Relaxed structures from a DFT study of IF5 adsorbed on hydroxylated α-Al2O3(0001), with 15.3 bridging OH per nm²

They can include metastable forms and reference structures, such as a clean host or a free molecule. Learned potentials proposed many of the starting structures, and made any amorphous part.

The free adsorbate (5 F and 1 I atoms), relaxed in r2SCAN+rVV10:
6
pbc="F F F"
I -0.214 -0.073 0.415
F -1.721 0.563 -0.533
F -0.512 -1.787 -0.324
F 0.313 1.72 0.712
F 1.522 -0.63 0.921
F 0.611 0.208 -1.191

A slab (49 Al, 5 F, 21 H, 1 I and 84 O atoms), relaxed in r2SCAN+rVV10 with the first 35 atoms held:
160
Lattice="12.5758 0 0 -6.2879 10.891 0 0 0 28" pbc="T T F"
Al 0.001 0 5
Al 8.085 1.556 5
Al 3.594 3.112 5
Al -0.897 4.668 5
Al 7.187 6.224 5
Al 2.696 7.78 5
Al -1.796 9.335 5
O 11.002 0.59 5.137
O 1.299 1.069 5.137
O 3.871 1.453 5.137
O 6.511 2.146 5.137
O 9.383 2.625 5.137
O -0.621 3.009 5.137
O 2.019 3.702 5.137
O 4.892 4.181 5.137
O 7.464 4.565 5.137
O -2.472 5.258 5.137
O 0.401 5.737 5.137
O 2.972 6.121 5.137
O 5.612 6.814 5.137
O -4.091 7.293 5.137
O -1.519 7.677 5.137
O 1.121 8.369 5.137
O 3.994 8.848 5.137
O 6.565 9.233 5.137
O -3.37 9.925 5.137
O -0.498 10.404 5.137
O 2.074 10.789 5.137
Al 5.391 1.038 6.002
Al 0.899 2.594 6.002
Al 8.984 4.149 6.002
Al 4.492 5.705 6.002
Al 0.001 7.261 6.002
Al -4.49 8.817 6.002
Al 3.594 10.373 6.002
Al 2.696 0.521 6.278
Al 10.778 2.078 6.281
Al 6.291 3.63 6.282
Al 1.797 5.188 6.282
Al -2.694 6.741 6.282
Al 5.39 8.296 6.281
Al 0.9 9.854 6.283
O 4.277 0.065 7.277
O 6.795 0.556 7.28
O 9.6 0.929 7.283
O -0.22 1.625 7.276
O 2.296 2.115 7.272
O 5.112 2.488 7.273
O 7.872 3.177 7.281
O 10.383 3.673 7.278
O 0.611 4.048 7.277
O 3.381 4.733 7.277
O 5.892 5.227 7.277
O 8.699 5.603 7.281
O -1.116 6.294 7.285
O 1.397 6.783 7.279
O 4.209 7.158 7.28
O 6.97 7.844 7.284
O -3.095 8.338 7.281
O -0.286 8.712 7.282
O 2.481 9.398 7.283
O 4.994 9.891 7.282
O -4.78 10.266 7.28
Al -0.003 0.007 8.138
Al 3.598 3.11 8.146
Al -1.797 9.338 8.146
Al 8.092 1.556 8.162
Al -0.901 4.671 8.161
Al 7.188 6.217 8.154
Al 2.694 7.776 8.151
Al 5.405 1.04 8.608
Al 0.894 2.609 8.603
Al 8.986 4.148 8.618
Al 4.49 5.696 8.611
Al -0.01 7.263 8.619
Al -4.496 8.81 8.607
Al 3.595 10.37 8.615
O 1.103 0.964 9.445
O 3.877 1.683 9.438
O 2.21 3.601 9.444
O 8.376 0.103 9.482
O 11.196 0.474 9.476
O 6.714 2.018 9.465
O 9.21 2.514 9.463
O -0.618 3.237 9.464
O 4.72 4.066 9.46
O 7.462 4.781 9.466
O -2.287 5.154 9.468
O 0.212 5.633 9.47
O 2.967 6.341 9.456
O 5.792 6.692 9.469
O 8.287 7.19 9.481
O -1.536 7.912 9.479
O 1.298 8.256 9.474
O 3.803 8.742 9.482
O 6.559 9.435 9.48
O -3.193 9.829 9.457
O -0.677 10.301 9.467
Al 2.702 0.565 10.342
Al 10.802 2.099 10.396
Al 6.304 3.594 10.405
Al 1.802 5.178 10.389
Al -2.704 6.744 10.398
Al 5.377 8.275 10.393
Al 0.907 9.85 10.412
Al 8.113 1.555 10.743
Al 3.6 3.144 10.718
Al -0.902 4.705 10.746
Al 7.143 6.2 10.726
Al 2.653 7.758 10.721
Al -1.806 9.385 10.707
Al -6.27 10.876 10.692
O 5.115 2.619 11.546
O 4.061 0.033 11.59
O 6.974 0.436 11.611
H 4.797 0.668 11.643
O 9.664 1.208 11.642
O -0.336 1.525 11.583
O 2.431 2.026 11.556
H 1.53 2.402 11.565
O 7.682 3.082 11.613
O -2.047 3.58 11.574
H 8.432 3.697 11.642
O 0.646 4.205 11.559
O 3.179 4.656 11.607
O 6.022 5.072 11.601
H 3.935 5.263 11.648
O 8.698 5.801 11.576
O -1.344 6.238 11.625
O 1.524 6.645 11.595
O 4.205 7.325 11.561
O -3.026 8.316 11.6
O -0.301 8.894 11.585
H -4.282 9.631 11.646
O 5.127 9.81 11.639
O -4.722 10.496 11.585
H -0.599 6.86 11.674
O 6.699 7.701 11.663
O 2.24 9.246 11.668
H 10.05 0.336 11.77
H 7.528 8.17 11.791
H 3.073 9.716 11.761
H 7.28 0.223 12.495
H -0.598 1.424 12.502
H 5.222 2.709 12.495
H -1.924 3.334 12.491
H 0.832 4.325 12.491
H 6.338 4.801 12.465
H 8.89 5.961 12.499
H 1.85 6.378 12.457
H 4.4 7.475 12.485
H -2.755 8.159 12.511
H -0.156 9.14 12.499
H 5.505 9.573 12.494
I 2.409 0.734 13.862
F 0.582 0.101 14.153
F 4.171 1.497 14.172
F 1.644 2.482 14.188
F -3.246 9.797 14.164
F 2.415 0.707 15.712

A slab (49 Al, 5 F, 21 H, 1 I and 84 O atoms), relaxed in r2SCAN+rVV10 with the first 35 atoms held:
160
Lattice="12.5758 0 0 -6.2879 10.891 0 0 0 28" pbc="T T F"
Al 0.001 0 5
Al 8.085 1.556 5
Al 3.594 3.112 5
Al -0.897 4.668 5
Al 7.187 6.224 5
Al 2.696 7.78 5
Al -1.796 9.335 5
O 11.002 0.59 5.137
O 1.299 1.069 5.137
O 3.871 1.453 5.137
O 6.511 2.146 5.137
O 9.383 2.625 5.137
O -0.621 3.009 5.137
O 2.019 3.702 5.137
O 4.892 4.181 5.137
O 7.464 4.565 5.137
O -2.472 5.258 5.137
O 0.401 5.737 5.137
O 2.972 6.121 5.137
O 5.612 6.814 5.137
O -4.091 7.293 5.137
O -1.519 7.677 5.137
O 1.121 8.369 5.137
O 3.994 8.848 5.137
O 6.565 9.233 5.137
O -3.37 9.925 5.137
O -0.498 10.404 5.137
O 2.074 10.789 5.137
Al 5.391 1.038 6.002
Al 0.899 2.594 6.002
Al 8.984 4.149 6.002
Al 4.492 5.705 6.002
Al 0.001 7.261 6.002
Al -4.49 8.817 6.002
Al 3.594 10.373 6.002
Al 2.695 0.519 6.281
Al 10.779 2.073 6.281
Al 6.29 3.632 6.28
Al 1.798 5.188 6.281
Al -2.694 6.743 6.281
Al 5.39 8.299 6.281
Al 0.899 9.853 6.281
O 4.275 0.068 7.281
O 6.787 0.559 7.276
O 9.595 0.931 7.278
O -0.216 1.622 7.283
O 2.298 2.115 7.282
O 5.104 2.489 7.276
O 7.869 3.179 7.277
O 10.384 3.669 7.279
O 0.614 4.043 7.283
O 3.377 4.734 7.28
O 5.893 5.23 7.276
O 8.703 5.602 7.277
O -1.111 6.286 7.285
O 1.398 6.78 7.282
O 4.208 7.157 7.278
O 6.972 7.847 7.28
O -3.091 8.34 7.277
O -0.284 8.71 7.279
O 2.476 9.399 7.281
O 4.989 9.893 7.277
O -4.776 10.272 7.281
Al 3.596 3.114 8.145
Al -1.794 9.334 8.148
Al 8.084 1.554 8.15
Al -0.899 4.663 8.153
Al 7.193 6.227 8.151
Al 2.696 7.778 8.155
Al 6.282 10.887 8.153
Al 5.391 1.035 8.606
Al 0.895 2.595 8.61
Al 8.983 4.151 8.609
Al 4.498 5.715 8.609
Al -0.002 7.256 8.616
Al -4.494 8.822 8.616
Al 3.582 10.371 8.616
O 8.347 0.117 9.463
O 11.182 0.476 9.465
O 1.109 0.979 9.48
O 3.879 1.681 9.476
O 6.691 2.04 9.456
O 9.189 2.515 9.456
O -0.623 3.223 9.478
O 2.208 3.59 9.471
O 4.721 4.081 9.455
O 7.47 4.797 9.457
O -2.282 5.143 9.465
O 0.222 5.618 9.48
O 2.975 6.345 9.46
O 5.8 6.709 9.465
O 8.305 7.191 9.467
O -1.523 7.892 9.467
O 1.3 8.249 9.474
O 3.803 8.743 9.468
O 6.561 9.462 9.46
O -3.185 9.82 9.466
O -0.687 10.292 9.461
Al 2.688 0.531 10.39
Al 10.745 2.056 10.385
Al 6.315 3.642 10.379
Al 1.819 5.185 10.377
Al -2.69 6.733 10.401
Al 5.39 8.303 10.395
Al 0.894 9.844 10.404
Al 12.557 0.026 10.73
Al 8.042 1.57 10.723
Al 3.634 3.144 10.708
Al -0.916 4.673 10.721
Al 7.169 6.256 10.724
Al 2.67 7.799 10.729
Al -1.822 9.338 10.712
H 4.917 0.559 11.508
O 4.107 0.018 11.594
O 6.888 0.453 11.572
O 9.571 1.085 11.558
O -0.497 1.521 11.646
O 5.151 2.684 11.586
O 7.671 3.104 11.61
O 10.508 3.557 11.587
H 8.434 3.705 11.636
O 0.632 4.142 11.612
O 3.18 4.65 11.609
O 6.044 5.122 11.599
O 8.707 5.775 11.57
O -1.309 6.19 11.631
O 1.546 6.642 11.606
O 4.212 7.325 11.57
O 6.764 7.774 11.623
O -2.95 8.23 11.609
O -0.293 8.883 11.582
O 2.256 9.314 11.627
O 5.143 9.785 11.607
O -4.757 10.476 11.556
O 2.548 2.017 11.664
H 0.098 2.273 11.725
H 3.919 5.281 11.662
H -0.569 6.819 11.666
H 7.518 8.387 11.65
H 2.996 9.943 11.666
H 1.753 2.54 11.828
H 7.088 0.261 12.491
H 9.761 1.276 12.475
H 5.331 3.057 12.453
H -1.804 3.32 12.477
H 0.751 4.507 12.493
H 6.4 4.867 12.454
H 8.868 6.012 12.483
H 1.926 6.391 12.452
H 4.385 7.557 12.482
H -2.608 7.994 12.474
H -0.159 9.154 12.492
H 5.502 9.521 12.457
H -4.576 10.589 12.492
I 3.807 1.278 13.986
F -3.691 10.669 14.145
F 5.332 0.079 14.159
F 4.983 2.773 14.405
F 2.325 2.397 14.462
F 3.855 1.071 15.818

A slab (49 Al, 21 H and 84 O atoms), relaxed in r2SCAN+rVV10 with the first 35 atoms held:
154
Lattice="12.5758 0 0 -6.2879 10.891 0 0 0 24" pbc="T T F"
Al 0.001 0 5
Al 8.085 1.556 5
Al 3.594 3.112 5
Al -0.897 4.668 5
Al 7.187 6.224 5
Al 2.696 7.78 5
Al -1.796 9.335 5
O 11.002 0.59 5.137
O 1.299 1.069 5.137
O 3.871 1.453 5.137
O 6.511 2.146 5.137
O 9.383 2.625 5.137
O -0.621 3.009 5.137
O 2.019 3.702 5.137
O 4.892 4.181 5.137
O 7.464 4.565 5.137
O -2.472 5.258 5.137
O 0.401 5.737 5.137
O 2.972 6.121 5.137
O 5.612 6.814 5.137
O -4.091 7.293 5.137
O -1.519 7.677 5.137
O 1.121 8.369 5.137
O 3.994 8.848 5.137
O 6.565 9.233 5.137
O -3.37 9.925 5.137
O -0.498 10.404 5.137
O 2.074 10.789 5.137
Al 5.391 1.038 6.002
Al 0.899 2.594 6.002
Al 8.984 4.149 6.002
Al 4.492 5.705 6.002
Al 0.001 7.261 6.002
Al -4.49 8.817 6.002
Al 3.594 10.373 6.002
Al 2.696 0.521 6.283
Al 10.78 2.076 6.281
Al 6.289 3.629 6.281
Al 1.797 5.185 6.281
Al -2.694 6.743 6.281
Al 5.391 8.297 6.28
Al 0.898 9.855 6.281
O 4.276 0.065 7.279
O 6.794 0.557 7.278
O 9.599 0.93 7.282
O -0.218 1.623 7.281
O 2.296 2.113 7.277
O 5.11 2.487 7.278
O 7.871 3.178 7.281
O 10.383 3.673 7.278
O 0.612 4.047 7.275
O 3.382 4.731 7.277
O 5.893 5.227 7.275
O 8.7 5.604 7.279
O -1.115 6.292 7.282
O 1.398 6.783 7.277
O 4.209 7.157 7.278
O 6.97 7.846 7.281
O -3.093 8.34 7.282
O -0.286 8.711 7.281
O 2.48 9.399 7.281
O 4.993 9.894 7.282
O -4.778 10.267 7.282
Al 0.001 0.007 8.148
Al 7.188 6.222 8.146
Al 2.695 7.776 8.143
Al 8.086 1.555 8.157
Al 3.596 3.104 8.158
Al -0.896 4.668 8.153
Al -1.798 9.341 8.15
Al 5.39 1.039 8.618
Al 0.902 2.595 8.616
Al 8.984 4.149 8.612
Al 4.488 5.691 8.604
Al -0.008 7.264 8.611
Al -4.487 8.826 8.613
Al 3.596 10.374 8.608
O 2.207 3.606 9.444
O 8.378 0.105 9.479
O 11.19 0.473 9.479
O 1.106 0.959 9.47
O 3.876 1.68 9.462
O 6.712 2.018 9.468
O 9.205 2.516 9.46
O -0.617 3.241 9.463
O 4.716 4.071 9.464
O 7.463 4.785 9.463
O -2.287 5.155 9.463
O 0.213 5.637 9.466
O 2.968 6.342 9.452
O 5.792 6.691 9.46
O 8.288 7.193 9.475
O -1.528 7.905 9.473
O 1.302 8.254 9.469
O 3.801 8.742 9.473
O 6.554 9.438 9.471
O -3.191 9.823 9.48
O -0.669 10.296 9.459
Al 10.795 2.1 10.384
Al 6.298 3.604 10.391
Al 1.803 5.174 10.377
Al -2.701 6.744 10.38
Al 5.377 8.279 10.362
Al 0.909 9.849 10.395
Al 2.702 0.564 10.458
Al 8.103 1.561 10.738
Al 3.585 3.131 10.736
Al -0.904 4.702 10.732
Al 7.146 6.213 10.714
Al 2.655 7.757 10.709
Al -1.803 9.379 10.706
Al -6.26 10.88 10.705
O 4.215 7.325 11.548
O 6.986 0.425 11.621
O 9.651 1.214 11.65
O -0.364 1.543 11.571
O 2.474 2.032 11.599
O 5.13 2.635 11.551
O 7.681 3.093 11.613
O -2.062 3.588 11.563
H 8.438 3.701 11.625
O 0.637 4.221 11.57
O 3.185 4.668 11.61
O 6.034 5.091 11.612
H 3.944 5.273 11.622
O 8.697 5.796 11.569
O -1.336 6.233 11.627
O 1.538 6.645 11.604
O 6.725 7.742 11.631
H 7.548 8.245 11.619
O -2.987 8.28 11.623
O -0.281 8.877 11.573
O 5.108 9.81 11.63
O -4.766 10.533 11.639
O -2.202 10.877 11.612
H 10.028 0.335 11.746
H 4.794 0.643 11.693
H 1.558 2.333 11.679
H -0.587 6.854 11.655
O 2.257 9.249 11.664
H 3.105 9.701 11.724
H -4.293 9.766 11.969
H 6.417 4.793 12.44
H 1.932 6.36 12.431
H 5.511 9.499 12.447
H 7.372 0.176 12.464
H -0.652 1.444 12.479
H 5.251 2.82 12.482
H 10.645 3.335 12.475
H 0.795 4.49 12.475
H 8.87 6.011 12.485
H 4.407 7.48 12.471
H -2.592 7.991 12.451
H -0.136 9.173 12.471
